Relaxed crystal structures

SrEuU2O8 (R-3m), relaxed in r2SCAN:
{"group": "R-3m", "cell": {"a": 3.906, "c": 36.767}, "sites": [["Sr", "3a", 0, 0, 0], ["Eu", "3b", 0, 0, 0.5], ["U", "6c", 0, 0, 0.2487], ["O", "6c", 0, 0, 0.0713], ["O", "6c", 0, 0, 0.1928], ["O", "6c", 0, 0, 0.3026], ["O", "6c", 0, 0, 0.4338]]}

Sr2MgUO6 (P21/c), relaxed in r2SCAN:
{"group": "P2_1/n", "cell": {"a": 5.79, "b": 5.822, "c": 8.184, "beta": 90.19}, "sites": [["U", "2a", 0, 0, 0], ["Mg", "2d", 0, 0, 0.5], ["Sr", "4e", 0.5073, 0.9672, 0.2487], ["O", "4e", 0.0742, 0.0182, 0.2483], ["O", "4e", 0.7158, 0.2121, 0.0376], ["O", "4e", 0.2123, 0.2834, 0.9598]]}

Sr2MnUO6 (P21/c), relaxed in r2SCAN:
{"group": "P2_1/n", "cell": {"a": 5.825, "b": 5.888, "c": 8.238, "beta": 90.23}, "sites": [["U", "2a", 0, 0, 0], ["Mn", "2d", 0, 0, 0.5], ["Sr", "4e", 0.5087, 0.9614, 0.2486], ["O", "4e", 0.0813, 0.0234, 0.2467], ["O", "4e", 0.7138, 0.2061, 0.0408], ["O", "4e", 0.2058, 0.2849, 0.9556]]}

SrUV2O6 (Pmn21), relaxed in r2SCAN:
{"group": "Pmn2_1", "cell": {"a": 7.57, "b": 5.646, "c": 5.467}, "sites": [["Sr", "2a", 0, 0.7906, 0.995], ["U", "2a", 0, 0.3007, 0.5078], ["V", "4b", 0.7544, 0.7496, 0.5018], ["O", "2a", 0, 0.2263, 0.0985], ["O", "2a", 0, 0.7344, 0.4529], ["O", "4b", 0.8008, 0.0649, 0.6893], ["O", "4b", 0.776, 0.5417, 0.8]]}

SrCr2UO6 (Pmn21), relaxed in r2SCAN:
{"group": "Pmn2_1", "cell": {"a": 7.688, "b": 5.534, "c": 5.41}, "sites": [["Sr", "2a", 0, 0.7872, 0.995], ["U", "2a", 0, 0.311, 0.5145], ["Cr", "4b", 0.7491, 0.7547, 0.5019], ["O", "2a", 0, 0.2358, 0.1013], ["O", "2a", 0, 0.7157, 0.4398], ["O", "4b", 0.7996, 0.0513, 0.6984], ["O", "4b", 0.7862, 0.5294, 0.7838]]}

SrAl2UO6 (Pmn21), relaxed in r2SCAN:
{"group": "Pmn2_1", "cell": {"a": 7.521, "b": 5.336, "c": 5.297}, "sites": [["Sr", "2a", 0, 0.7636, 0.997], ["U", "2a", 0, 0.2775, 0.5021], ["Al", "4b", 0.7528, 0.7522, 0.4988], ["O", "2a", 0, 0.2431, 0.0749], ["O", "2a", 0, 0.7386, 0.4593], ["O", "4b", 0.7869, 0.039, 0.7111], ["O", "4b", 0.7727, 0.5191, 0.7681]]}

SrUTi2O6 (Pmn21), relaxed in r2SCAN:
{"group": "Pmn2_1", "cell": {"a": 7.854, "b": 5.541, "c": 5.5}, "sites": [["Sr", "2a", 0, 0.7787, 0.995], ["U", "2a", 0, 0.2894, 0.5026], ["Ti", "4b", 0.7511, 0.7494, 0.5002], ["O", "2a", 0, 0.2395, 0.0695], ["O", "2a", 0, 0.7397, 0.4507], ["O", "4b", 0.7864, 0.0454, 0.7038], ["O", "4b", 0.7749, 0.534, 0.7843]]}

SrUTi2O6 (C2), relaxed in r2SCAN:
{"group": "C2", "cell": {"a": 9.554, "b": 5.531, "c": 5.485, "beta": 124.42}, "sites": [["Sr", "2a", 0, 0, 0], ["U", "2b", 0, 0.5061, 0.5], ["Ti", "4c", 0.2493, 0.4998, 0.2507], ["O", "2a", 0, 0.5348, 0], ["O", "2b", 0, 0.9532, 0.5], ["O", "4c", 0.2257, 0.2914, 0.9342], ["O", "4c", 0.2361, 0.2155, 0.4511]]}

SrU2O6 (Immm), relaxed in r2SCAN:
{"group": "Immm", "cell": {"a": 4.076, "b": 10.938, "c": 5.432}, "sites": [["Sr", "2a", 0, 0, 0], ["U", "4g", 0, 0.3317, 0], ["O", "4j", 0.5, 0, 0.275], ["O", "8l", 0, 0.1825, 0.2636]]}
